Relaxed structures from a DFT study of perovskite SrSnO3; (111) film at +2% biaxial strain

They can include metastable forms, forms that only their symmetry keeps from distorting, and reference structures, such as a clean host or a free molecule. Many lattices were held, and may come from another functional. Learned potentials proposed many of the starting structures, and made any amorphous part.

A crystal, started in the perovskite structure (SrSnO3), loosely relaxed in PBEsol while clamped as a (111) film:
{"group": "P2_1/c", "cell": {"a": 8.148, "b": 5.834, "c": 5.718, "beta": 91.85}, "sites": [["O", "4e", 0.0395, 0.22, 0.7807], ["O", "4e", 0.2499, 0.5745, 0.9833], ["O", "4e", 0.4607, 0.2142, 0.7852], ["Sn", "2c", 0, 0, 0.5], ["Sn", "2d", 0.5, 0, 0.5], ["Sr", "4e", 0.25, 0.0055, 0.0276]]}

A crystal, started in the perovskite structure (SrSnO3), loosely relaxed in PBEsol while clamped as a (111) film:
{"group": "C2/c", "cell": {"a": 9.747, "b": 5.834, "c": 5.68, "beta": 123.41}, "sites": [["O", "4e", 0, 0.1813, 0.25], ["O", "8f", 0.2156, 0.4657, 0.1814], ["Sn", "4d", 0.25, 0.25, 0.5], ["Sr", "4e", 0, 0.25, 0.75]]}

A crystal, started in the perovskite structure (SrSnO3), relaxed in PBEsol while clamped as a (111) film:
{"group": "P2_1/c", "cell": {"a": 5.69, "b": 5.834, "c": 9.798, "beta": 123.6}, "sites": [["O", "4e", 0.1778, 0.5202, 0.2507], ["O", "4e", 0.2515, 0.2142, 0.0394], ["O", "4e", 0.327, 0.7125, 0.0388], ["Sn", "2b", 0.5, 0, 0], ["Sn", "2c", 0, 0, 0.5], ["Sr", "4e", 0.2617, 0.537, 0.7523]]}

A crystal, started in the perovskite structure (SrSnO3), relaxed in r2SCAN+rVV10 while clamped as a (111) film:
{"group": "P2_1/c", "cell": {"a": 5.687, "b": 5.824, "c": 9.791, "beta": 123.67}, "sites": [["O", "4e", 0.1844, 0.5158, 0.2507], ["O", "4e", 0.2505, 0.217, 0.0353], ["O", "4e", 0.3203, 0.7155, 0.0353], ["Sn", "2b", 0.5, 0, 0], ["Sn", "2c", 0, 0, 0.5], ["Sr", "4e", 0.2597, 0.5313, 0.752]]}

A crystal, started in the perovskite structure (SrSnO3), relaxed in LDA while clamped as a (111) film:
{"group": "P2_1/c", "cell": {"a": 5.633, "b": 5.778, "c": 9.699, "beta": 123.56}, "sites": [["O", "4e", 0.1776, 0.5203, 0.2509], ["O", "4e", 0.2512, 0.2141, 0.0396], ["O", "4e", 0.3277, 0.7121, 0.0391], ["Sn", "2b", 0.5, 0, 0], ["Sn", "2c", 0, 0, 0.5], ["Sr", "4e", 0.262, 0.5377, 0.7523]]}
